Relaxed surfaces of RuPdGa2 (Pmma)

Miller indices refer to the conventional cell with roughly a = 4.2 Å, b = 3.1 Å, c = 8.5 Å. A slab's termination, or an adsorbate's site, needn't be the most stable one. Unless it was free, the lattice is the bulk crystal's, which may come from another functional.

A (001) slab (4 Ga, 2 Pd and 2 Ru atoms), relaxed in RPBE:
8
Lattice="3.1504 0 0 0 4.2625 0 0 0 21.1807" pbc="T T F"
Ga 1.575 1.066 7.38
Pd 0 3.197 7.382
Ru 0 1.066 9.537
Ga 1.575 3.197 9.546
Ga 1.575 1.066 11.635
Ru 0 3.197 11.644
Pd 0 1.066 13.799
Ga 1.575 3.197 13.801

A (001) slab with H added as an adsorbate (8 Ga, 1 H, 4 Pd and 4 Ru atoms), relaxed in RPBE with the first 8 atoms held:
17
Lattice="3.1504 4.2625 0 -3.1504 4.2625 0 0 0 21.1807" pbc="T T F"
Pd 0 3.197 6.132
Ga -1.575 5.328 6.13
Ga 1.575 5.328 6.13
Pd 0 7.459 6.132
Ru 0 1.066 8.287
Ga -1.575 3.197 8.296
Ga 1.575 3.197 8.296
Ru 0 5.328 8.287
Ru -0.007 3.204 10.404
Ga -1.575 5.335 10.375
Ga 1.575 5.334 10.419
Ru 0.007 7.466 10.404
Ga 1.575 3.343 12.52
Pd 0.12 1.136 12.619
Ga -1.575 3.134 12.561
Pd -0.12 5.399 12.619
H -1.575 4.817 13.672

A (001) slab with H added as an adsorbate (8 Ga, 1 H, 4 Pd and 4 Ru atoms), relaxed in RPBE with the first 8 atoms held:
17
Lattice="3.1504 4.2625 0 -3.1504 4.2625 0 0 0 21.1807" pbc="T T F"
Pd 0 3.197 6.132
Ga -1.575 5.328 6.13
Ga 1.575 5.328 6.13
Pd 0 7.459 6.132
Ru 0 1.066 8.287
Ga -1.575 3.197 8.296
Ga 1.575 3.197 8.296
Ru 0 5.328 8.287
Ru 0 3.197 10.402
Ga -1.575 5.328 10.422
Ga 1.575 5.328 10.373
Ru 0 7.459 10.402
Ga 1.575 3.086 12.529
Ga -1.575 3.308 12.529
Pd -0.139 1.066 12.625
Pd 0.139 5.328 12.625
H 1.575 5.328 13.778

A (001) slab with H added as an adsorbate (8 Ga, 1 H, 4 Pd and 4 Ru atoms), relaxed in RPBE with the first 8 atoms held:
17
Lattice="3.1504 4.2625 0 -3.1504 4.2625 0 0 0 21.1807" pbc="T T F"
Pd 0 3.197 6.132
Ga -1.575 5.328 6.13
Ga 1.575 5.328 6.13
Pd 0 7.459 6.132
Ru 0 1.066 8.287
Ga -1.575 3.197 8.296
Ga 1.575 3.197 8.296
Ru 0 5.328 8.287
Ru 0 3.173 10.403
Ga -1.579 5.328 10.395
Ga 1.579 5.328 10.395
Ru 0 7.484 10.403
Pd 0 5.328 12.524
Ga -1.575 3.197 12.554
Ga 1.575 3.197 12.554
Pd 0 1.066 12.701
H 0 1.066 14.308

A (001) slab with CO added as an adsorbate (1 C, 8 Ga, 1 O, 4 Pd and 4 Ru atoms), relaxed in RPBE with the first 8 atoms held:
18
Lattice="3.1504 4.2625 0 -3.1504 4.2625 0 0 0 21.1807" pbc="T T F"
Pd 0 3.197 6.132
Ga -1.575 5.328 6.13
Ga 1.575 5.328 6.13
Pd 0 7.459 6.132
Ru 0 1.066 8.287
Ga -1.575 3.197 8.296
Ga 1.575 3.197 8.296
Ru 0 5.328 8.287
Ru 0.001 3.144 10.448
Ga -1.574 5.328 10.38
Ga 1.575 5.328 10.38
Ru 0.001 7.512 10.448
Ga -1.574 3.196 12.497
Ga 1.577 3.197 12.497
Pd 0.001 5.328 12.518
Pd 0.003 1.065 12.878
C 0.004 1.064 14.809
O 0.005 1.062 15.962

A (001) slab with CO added as an adsorbate (1 C, 8 Ga, 1 O, 4 Pd and 4 Ru atoms), relaxed in RPBE with the first 8 atoms held:
18
Lattice="3.1504 4.2625 0 -3.1504 4.2625 0 0 0 21.1807" pbc="T T F"
Pd 0 3.197 6.132
Ga -1.575 5.328 6.13
Ga 1.575 5.328 6.13
Pd 0 7.459 6.132
Ru 0 1.066 8.287
Ga -1.575 3.197 8.296
Ga 1.575 3.197 8.296
Ru 0 5.328 8.287
Ga -1.575 5.326 10.392
Ga 1.575 5.325 10.367
Ru -0.001 3.194 10.471
Ru 0.001 7.457 10.471
Ga -1.575 2.953 12.518
Ga 1.575 3.427 12.517
Pd 0.19 1.058 12.759
Pd -0.19 5.321 12.759
C -1.575 5.322 14.368
O -1.575 5.319 15.535
